Relaxed structures from a DFT study of the aqueous cleavage of the Si-C bond of Si(OH)3-C≡CH (a cluster model of a low-k film, as made or after a plasma) by water; 3 further explicit waters

They can include metastable forms and fragments. Learned potentials proposed many of the starting structures.

The reactants' complex (2 C, 12 H, 7 O and 1 Si atoms, singlet), relaxed in B3LYP-D4 in a continuum of water:
22
pbc="F F F"
C 0.32 -4.42 1.572
C 0.257 -3.26 1.204
Si 0.171 -1.532 0.627
O 0.596 -1.466 -0.973
O -1.378 -1.056 0.703
O 1.197 -0.671 1.546
O -0.291 0.559 -2.645
O 1.847 1.809 0.854
O -0.226 2.507 -0.779
O -1.971 1.509 1.059
H 0.376 -5.446 1.9
H 1.499 -1.721 -1.222
H -1.615 -0.093 0.835
H 1.452 0.259 1.278
H -1.19 0.343 -2.937
H -0.01 -0.206 -2.093
H 2.674 1.832 0.348
H 1.15 2.124 0.226
H -0.281 3.389 -1.175
H -0.272 1.856 -1.53
H -2.888 1.709 0.817
H -1.415 1.974 0.386

The products' complex (2 C, 12 H, 7 O and 1 Si atoms, singlet), relaxed in B3LYP-D4 in a continuum of water:
22
pbc="F F F"
C -1.026 -1.647 -3.411
C -0.029 -0.958 -3.372
Si -1.457 0.301 0.165
O -3.032 0.124 -0.237
O -0.848 1.565 -0.665
O -1.317 0.475 1.78
O 1.666 -1.716 1.132
O 1.332 0.652 2.412
O -0.701 -1.111 -0.226
O 1.515 2.424 0.309
H -1.912 -2.26 -3.451
H -3.613 0.899 -0.207
H 0.038 1.915 -0.374
H -0.403 0.582 2.144
H 1.581 -0.246 2.072
H 0.826 -1.609 0.629
H 1.593 1.84 1.101
H 1.715 0.731 3.298
H 1.538 -2.515 1.667
H -0.596 -1.304 -1.177
H 0.856 -0.343 -3.34
H 2.275 2.198 -0.248

An intermediate (2 C, 12 H, 7 O and 1 Si atoms, singlet), relaxed in B3LYP-D4 in a continuum of water:
22
pbc="F F F"
C 1.159 2.749 -2.859
C 0.643 2.153 -1.925
Si -0.158 1.208 -0.469
O -1.715 1.26 -1.079
O 0.74 -0.202 -0.709
O -0.984 0.299 0.992
O 0.355 2.269 0.719
O -2.1 -2.06 0.488
O 0.613 -2.546 0.66
O 0.62 -0.806 2.804
H 1.613 3.275 -3.684
H -1.777 1.679 -1.949
H 1.36 -0.151 -1.451
H -1.501 -0.524 0.748
H 0.792 -1.56 2.195
H 0.914 2.986 0.384
H -2.444 -2.183 -0.41
H -1.211 -2.485 0.485
H 1.209 -3.235 0.331
H 0.752 -1.755 0.08
H 1.48 -0.377 2.929
H -0.361 0.005 1.72

An intermediate (2 C, 12 H, 7 O and 1 Si atoms, singlet), relaxed in B3LYP-D4 in a continuum of water:
22
pbc="F F F"
C -0.613 1.471 -3.2
C 0.001 1.121 -2.202
Si 0.987 0.539 -0.639
O 2.455 1.076 -1.279
O 1.829 0.04 0.836
O 0.515 -1.1 -0.914
O 0.563 -1.293 2.739
O -0.059 1.475 0.326
O -1.111 -1.891 0.934
O -2.504 0.268 0.729
H -1.154 1.781 -4.08
H 2.378 1.436 -2.174
H 2.671 -0.405 0.669
H 0.063 -1.222 -1.764
H 1.096 -0.742 2.087
H 0.236 -0.671 3.408
H 0.212 1.505 1.257
H -1.717 0.826 0.503
H -0.467 -1.697 0.16
H -0.523 -1.707 1.771
H -3.08 0.302 -0.051
H -1.777 -1.113 0.884
